Relaxed structures from a DFT study of P2 adsorbed on Rh(111)

They can include metastable forms and reference structures, such as a clean host or a free molecule. Learned potentials proposed many of the starting structures, and made any amorphous part.

A slab (P2Rh64), relaxed in rev-vdW-DF2 with the first 32 atoms held:
66
Lattice="10.7803 0 0 -5.3901 9.336 0 0 0 22.5" pbc="T T F"
Rh 0 1.556 6
Rh 2.695 1.556 6
Rh 5.39 1.556 6
Rh 8.085 1.556 6
Rh -1.347 3.89 6
Rh 1.347 3.89 6
Rh 4.043 3.89 6
Rh 6.738 3.89 6
Rh -2.695 6.224 6
Rh 0 6.224 6
Rh 2.695 6.224 6
Rh 5.39 6.224 6
Rh -4.043 8.558 6
Rh -1.348 8.558 6
Rh 1.348 8.558 6
Rh 4.043 8.558 6
Rh 1.347 0.778 8.2
Rh 4.043 0.778 8.2
Rh 6.738 0.778 8.2
Rh 9.433 0.778 8.2
Rh 0 3.112 8.2
Rh 2.695 3.112 8.2
Rh 5.39 3.112 8.2
Rh 8.085 3.112 8.2
Rh -1.347 5.446 8.2
Rh 1.347 5.446 8.2
Rh 4.043 5.446 8.2
Rh 6.738 5.446 8.2
Rh -2.695 7.78 8.2
Rh 0 7.78 8.2
Rh 2.695 7.78 8.2
Rh 5.39 7.78 8.2
Rh -0.004 9.325 10.337
Rh 2.694 0.015 10.365
Rh 8.076 0.011 10.365
Rh 10.776 0.004 10.36
Rh 1.351 2.341 10.364
Rh 4.049 2.346 10.378
Rh 6.724 2.343 10.371
Rh 9.422 2.341 10.363
Rh -0.004 4.669 10.371
Rh 2.703 4.664 10.38
Rh 5.385 4.664 10.385
Rh 8.069 4.664 10.385
Rh -4.042 7.001 10.362
Rh -1.357 7 10.365
Rh 1.348 6.996 10.364
Rh 4.032 7 10.353
Rh 5.398 1.487 12.547
Rh -0.001 1.573 12.525
Rh 2.663 1.565 12.54
Rh 8.112 1.555 12.543
Rh -1.351 3.895 12.54
Rh 1.342 3.9 12.538
Rh -2.684 6.239 12.531
Rh -0.01 6.229 12.528
Rh 2.664 6.248 12.532
Rh -4.036 8.591 12.526
Rh -1.351 8.56 12.518
Rh 1.34 8.559 12.519
Rh 4.027 8.59 12.522
Rh 5.378 6.351 12.553
Rh 4.006 3.927 12.73
Rh 6.767 3.888 12.728
P 5.288 2.769 14.345
P 5.479 5.044 14.328

A slab (P2Rh64), relaxed in rev-vdW-DF2 with the first 32 atoms held:
66
Lattice="10.7803 0 0 -5.3901 9.336 0 0 0 22.5" pbc="T T F"
Rh 0 1.556 6
Rh 2.695 1.556 6
Rh 5.39 1.556 6
Rh 8.085 1.556 6
Rh -1.347 3.89 6
Rh 1.347 3.89 6
Rh 4.043 3.89 6
Rh 6.738 3.89 6
Rh -2.695 6.224 6
Rh 0 6.224 6
Rh 2.695 6.224 6
Rh 5.39 6.224 6
Rh -4.043 8.558 6
Rh -1.348 8.558 6
Rh 1.348 8.558 6
Rh 4.043 8.558 6
Rh 1.347 0.778 8.2
Rh 4.043 0.778 8.2
Rh 6.738 0.778 8.2
Rh 9.433 0.778 8.2
Rh 0 3.112 8.2
Rh 2.695 3.112 8.2
Rh 5.39 3.112 8.2
Rh 8.085 3.112 8.2
Rh -1.347 5.446 8.2
Rh 1.347 5.446 8.2
Rh 4.043 5.446 8.2
Rh 6.738 5.446 8.2
Rh -2.695 7.78 8.2
Rh 0 7.78 8.2
Rh 2.695 7.78 8.2
Rh 5.39 7.78 8.2
Rh 2.69 0.004 10.366
Rh 5.392 0.005 10.364
Rh 8.079 0.004 10.382
Rh 10.77 0.004 10.364
Rh 1.338 2.334 10.365
Rh 4.043 2.334 10.364
Rh 6.734 2.331 10.364
Rh 9.427 2.33 10.368
Rh -0.005 4.671 10.364
Rh 2.691 4.676 10.365
Rh 5.384 4.671 10.366
Rh 8.081 4.669 10.363
Rh -1.351 7.005 10.362
Rh 1.348 7.009 10.368
Rh 4.034 7.009 10.364
Rh 6.731 7.006 10.362
Rh 0.018 1.574 12.529
Rh 2.684 1.56 12.529
Rh 5.353 1.578 12.529
Rh -1.353 3.905 12.532
Rh 1.341 3.894 12.527
Rh 4.034 3.897 12.529
Rh 6.729 3.904 12.531
Rh -2.702 6.228 12.526
Rh -0.016 6.222 12.532
Rh 2.688 6.199 12.529
Rh 5.389 6.219 12.533
Rh -4.039 8.561 12.533
Rh -1.364 8.558 12.531
Rh 8.072 1.627 12.604
Rh 1.28 8.534 12.604
Rh 4.098 8.526 12.606
P 8.086 0 14.213
P 8.029 0.02 16.186

A slab (P2Rh64), relaxed in rev-vdW-DF2 with the first 32 atoms held:
66
Lattice="10.7803 0 0 -5.3901 9.336 0 0 0 22.5" pbc="T T F"
Rh 0 1.556 6
Rh 2.695 1.556 6
Rh 5.39 1.556 6
Rh 8.085 1.556 6
Rh -1.347 3.89 6
Rh 1.347 3.89 6
Rh 4.043 3.89 6
Rh 6.738 3.89 6
Rh -2.695 6.224 6
Rh 0 6.224 6
Rh 2.695 6.224 6
Rh 5.39 6.224 6
Rh -4.043 8.558 6
Rh -1.348 8.558 6
Rh 1.348 8.558 6
Rh 4.043 8.558 6
Rh 1.347 0.778 8.2
Rh 4.043 0.778 8.2
Rh 6.738 0.778 8.2
Rh 9.433 0.778 8.2
Rh 0 3.112 8.2
Rh 2.695 3.112 8.2
Rh 5.39 3.112 8.2
Rh 8.085 3.112 8.2
Rh -1.347 5.446 8.2
Rh 1.347 5.446 8.2
Rh 4.043 5.446 8.2
Rh 6.738 5.446 8.2
Rh -2.695 7.78 8.2
Rh 0 7.78 8.2
Rh 2.695 7.78 8.2
Rh 5.39 7.78 8.2
Rh -0.003 0.005 10.363
Rh 2.698 0.009 10.371
Rh 5.38 0.006 10.368
Rh 8.079 0.002 10.359
Rh -1.349 2.338 10.366
Rh 1.359 2.345 10.365
Rh 4.032 2.342 10.37
Rh 6.726 2.344 10.356
Rh 0.005 4.671 10.366
Rh 2.692 4.662 10.372
Rh 5.368 4.659 10.387
Rh 8.075 4.667 10.367
Rh -1.347 7.006 10.366
Rh 1.342 6.995 10.369
Rh 4.043 6.993 10.363
Rh 6.726 7.003 10.364
Rh -0.018 1.553 12.533
Rh 8.089 1.558 12.529
Rh -1.37 3.89 12.531
Rh 6.749 3.903 12.535
Rh -2.707 6.223 12.526
Rh -0.036 6.243 12.53
Rh 5.403 6.235 12.531
Rh -1.355 8.54 12.533
Rh -4.059 8.55 12.529
Rh 1.347 8.564 12.532
Rh 4.04 8.567 12.527
Rh 2.63 1.509 12.609
Rh 5.46 1.518 12.593
Rh 1.261 3.874 12.613
Rh 2.687 6.305 12.592
Rh 4.057 3.899 12.733
P 4.069 2.109 14.222
P 2.522 4.802 14.222
